Relaxed structures: AgIn3Sb2Se2

Superlattices of AgIn3Sb2Se2 and AgIn3As2Se2 were built with (100) interfaces. Each has n planes of Sb and then n of As, and n was varied. Indices refer to the conventional cell of the ordered crystal (P-4m2). Each stands free: its atoms and lattice relaxed, so the two kinds of layer share one in-plane lattice. The two pure crystals are given unstrained, in the same structure.

AgIn3Sb2Se2 (P-4m2), relaxed in SOGGA (VASP):
{"group": "P-4m2", "cell": {"a": 4.47, "c": 12.224}, "sites": [["Ag", "1a", 0, 0, 0], ["In", "1d", 0, 0, 0.5], ["In", "2f", 0.5, 0.5, 0.2282], ["Sb", "2g", 0, 0.5, 0.3639], ["Se", "2g", 0, 0.5, 0.8906]]}

AgIn3SbAsSe2 (Pmm2), 1 + 1 superlattice, relaxed in PBEsol (VASP):
{"group": "Pmm2", "cell": {"a": 4.38, "b": 4.382, "c": 12.232}, "sites": [["Ag", "1a", 0, 0, 0.0052], ["As", "1c", 0.5, 0, 0.3641], ["In", "1a", 0, 0, 0.4863], ["In", "1d", 0.5, 0.5, 0.2432], ["In", "1d", 0.5, 0.5, 0.7657], ["Sb", "1b", 0, 0.5, 0.6261], ["Se", "1b", 0, 0.5, 0.1209], ["Se", "1c", 0.5, 0, 0.8886]]}

AgIn3SbAsSe2 (Pmm2), 1 + 1 superlattice, relaxed in SOGGA (VASP):
{"group": "Pmm2", "cell": {"a": 4.364, "b": 4.366, "c": 12.174}, "sites": [["Ag", "1a", 0, 0, 0.0052], ["As", "1c", 0.5, 0, 0.3639], ["In", "1a", 0, 0, 0.4861], ["In", "1d", 0.5, 0.5, 0.2429], ["In", "1d", 0.5, 0.5, 0.7661], ["Sb", "1b", 0, 0.5, 0.6262], ["Se", "1b", 0, 0.5, 0.1205], ["Se", "1c", 0.5, 0, 0.8891]]}

AgIn3SbAsSe2 (Pm), 2 + 2 superlattice, relaxed in PBEsol (VASP):
{"group": "Pm", "cell": {"a": 8.775, "b": 4.376, "c": 12.226, "beta": 90.05}, "sites": [["Ag", "1a", 0.0035, 0, 0.0005], ["Ag", "1a", 0.4977, 0, 0.9989], ["As", "1a", 0.7567, 0, 0.3683], ["As", "1b", 0.9935, 0.5, 0.6317], ["In", "1a", 0.513, 0, 0.4917], ["In", "1a", 0.9891, 0, 0.5078], ["In", "1b", 0.2386, 0.5, 0.7568], ["In", "1b", 0.2481, 0.5, 0.2324], ["In", "1b", 0.7525, 0.5, 0.245], ["In", "1b", 0.7584, 0.5, 0.765], ["Sb", "1a", 0.2455, 0, 0.3707], ["Sb", "1b", 0.5034, 0.5, 0.6307], ["Se", "1a", 0.2482, 0, 0.881], ["Se", "1a", 0.7522, 0, 0.8868], ["Se", "1b", 0.5045, 0.5, 0.1173], ["Se", "1b", 0.9953, 0.5, 0.1153]]}

AgIn3SbAsSe2 (Pm), 2 + 2 superlattice, relaxed in SOGGA (VASP):
{"group": "Pm", "cell": {"a": 8.743, "b": 4.359, "c": 12.168, "beta": 90.06}, "sites": [["Ag", "1a", 0.0043, 0, 0.0003], ["Ag", "1a", 0.4976, 0, 0.9991], ["As", "1a", 0.7571, 0, 0.3679], ["As", "1b", 0.9929, 0.5, 0.6319], ["In", "1a", 0.5135, 0, 0.4915], ["In", "1a", 0.9888, 0, 0.508], ["In", "1b", 0.2383, 0.5, 0.7568], ["In", "1b", 0.2478, 0.5, 0.232], ["In", "1b", 0.7525, 0.5, 0.2446], ["In", "1b", 0.7582, 0.5, 0.7657], ["Sb", "1a", 0.2453, 0, 0.3708], ["Sb", "1b", 0.5034, 0.5, 0.6308], ["Se", "1a", 0.2486, 0, 0.8811], ["Se", "1a", 0.7522, 0, 0.8876], ["Se", "1b", 0.5044, 0.5, 0.117], ["Se", "1b", 0.9951, 0.5, 0.1147]]}

AgIn3SbAsSe2 (Pmm2), 3 + 3 superlattice, relaxed in r2SCAN (VASP):
{"group": "Pmm2", "cell": {"a": 4.399, "b": 13.209, "c": 12.366}, "sites": [["Ag", "1b", 0, 0.5, 0.0149], ["Ag", "2g", 0, 0.1578, 0.9956], ["As", "1a", 0, 0, 0.6221], ["As", "2h", 0.5, 0.1629, 0.3715], ["In", "1b", 0, 0.5, 0.4992], ["In", "1c", 0.5, 0, 0.2486], ["In", "1c", 0.5, 0, 0.7442], ["In", "2g", 0, 0.16, 0.4935], ["In", "2h", 0.5, 0.3209, 0.2395], ["In", "2h", 0.5, 0.3332, 0.7692], ["Sb", "1d", 0.5, 0.5, 0.3613], ["Sb", "2g", 0, 0.3295, 0.6312], ["Se", "1a", 0, 0, 0.1287], ["Se", "1d", 0.5, 0.5, 0.8904], ["Se", "2g", 0, 0.3239, 0.1183], ["Se", "2h", 0.5, 0.159, 0.8765]]}

AgIn3SbAsSe2 (Pmm2), 3 + 3 superlattice, relaxed in PBEsol (VASP):
{"group": "Pmm2", "cell": {"a": 4.384, "b": 13.161, "c": 12.204}, "sites": [["Ag", "1b", 0, 0.5, 0.0133], ["Ag", "2g", 0, 0.1595, 0.9962], ["As", "1a", 0, 0, 0.6235], ["As", "2h", 0.5, 0.1628, 0.3703], ["In", "1b", 0, 0.5, 0.4996], ["In", "1c", 0.5, 0, 0.2457], ["In", "1c", 0.5, 0, 0.7467], ["In", "2g", 0, 0.1599, 0.4934], ["In", "2h", 0.5, 0.3213, 0.2376], ["In", "2h", 0.5, 0.333, 0.7713], ["Sb", "1d", 0.5, 0.5, 0.3607], ["Sb", "2g", 0, 0.3293, 0.6322], ["Se", "1a", 0, 0, 0.1236], ["Se", "1d", 0.5, 0.5, 0.8942], ["Se", "2g", 0, 0.3253, 0.1145], ["Se", "2h", 0.5, 0.1592, 0.881]]}

AgIn3SbAsSe2 (Pmm2), 3 + 3 superlattice, relaxed in SOGGA (VASP):
{"group": "Pmm2", "cell": {"a": 4.367, "b": 13.112, "c": 12.14}, "sites": [["Ag", "1b", 0, 0.5, 0.0142], ["Ag", "2g", 0, 0.1591, 0.9959], ["As", "1a", 0, 0, 0.6235], ["As", "2h", 0.5, 0.163, 0.3703], ["In", "1b", 0, 0.5, 0.4995], ["In", "1c", 0.5, 0, 0.2456], ["In", "1c", 0.5, 0, 0.7466], ["In", "2g", 0, 0.16, 0.4933], ["In", "2h", 0.5, 0.3211, 0.237], ["In", "2h", 0.5, 0.3332, 0.7721], ["Sb", "1d", 0.5, 0.5, 0.36], ["Sb", "2g", 0, 0.3293, 0.6325], ["Se", "1a", 0, 0, 0.1233], ["Se", "1d", 0.5, 0.5, 0.8954], ["Se", "2g", 0, 0.325, 0.1137], ["Se", "2h", 0.5, 0.159, 0.8813]]}

AgIn3As2Se2 (P-4m2), relaxed in r2SCAN (VASP):
{"group": "P-4m2", "cell": {"a": 4.29, "c": 12.309}, "sites": [["Ag", "1a", 0, 0, 0], ["As", "2g", 0, 0.5, 0.3752], ["In", "1d", 0, 0, 0.5], ["In", "2f", 0.5, 0.5, 0.2512], ["Se", "2g", 0, 0.5, 0.8734]]}

AgIn3As2Se2 (P-4m2), relaxed in SOGGA (VASP):
{"group": "P-4m2", "cell": {"a": 4.263, "c": 12.104}, "sites": [["Ag", "1a", 0, 0, 0], ["As", "2g", 0, 0.5, 0.3739], ["In", "1d", 0, 0, 0.5], ["In", "2f", 0.5, 0.5, 0.2485], ["Se", "2g", 0, 0.5, 0.8783]]}
